Relaxed crystal structures

Cs2LiMnCl6 (P42/mnm), relaxed in PBE:
{"group": "P4_2/mnm", "cell": {"a": 7.308, "c": 10.558}, "sites": [["Mn", "2a", 0, 0, 0], ["Li", "2b", 0, 0, 0.5], ["Cs", "4d", 0, 0.5, 0.25], ["Cl", "4e", 0, 0, 0.217], ["Cl", "4f", 0.2717, 0.2717, 0], ["Cl", "4g", 0.2213, 0.7787, 0]]}

Cs2AgMnCl6 (I4/mmm), relaxed in PBE:
{"group": "I4/mmm", "cell": {"a": 7.524, "c": 10.441}, "sites": [["Cs", "4d", 0, 0.5, 0.25], ["Mn", "2a", 0, 0, 0], ["Ag", "2b", 0, 0, 0.5], ["Cl", "4e", 0, 0, 0.2657], ["Cl", "8h", 0.2162, 0.2162, 0]]}

Cs2CuMnCl6 (I4/mmm), relaxed in PBE:
{"group": "I4/mmm", "cell": {"a": 7.594, "c": 10.16}, "sites": [["Cs", "4d", 0, 0.5, 0.25], ["Mn", "2a", 0, 0, 0], ["Cu", "2b", 0, 0, 0.5], ["Cl", "4e", 0, 0, 0.2877], ["Cl", "8h", 0.2135, 0.2135, 0]]}

Cs2CrSnCl6 (Fm-3m), relaxed in PBE:
{"group": "Fm-3m", "cell": {"a": 10.675}, "sites": [["Cs", "8c", 0.25, 0.25, 0.25], ["Cr", "4a", 0, 0, 0], ["Sn", "4b", 0.5, 0.5, 0.5], ["Cl", "24e", 0.2343, 0, 0]]}

Cs2RuCl6 (Fm-3m), relaxed in PBE:
{"group": "Fm-3m", "cell": {"a": 10.545}, "sites": [["Cs", "8c", 0.25, 0.25, 0.25], ["Ru", "4a", 0, 0, 0], ["Cl", "24e", 0.223, 0, 0]]}
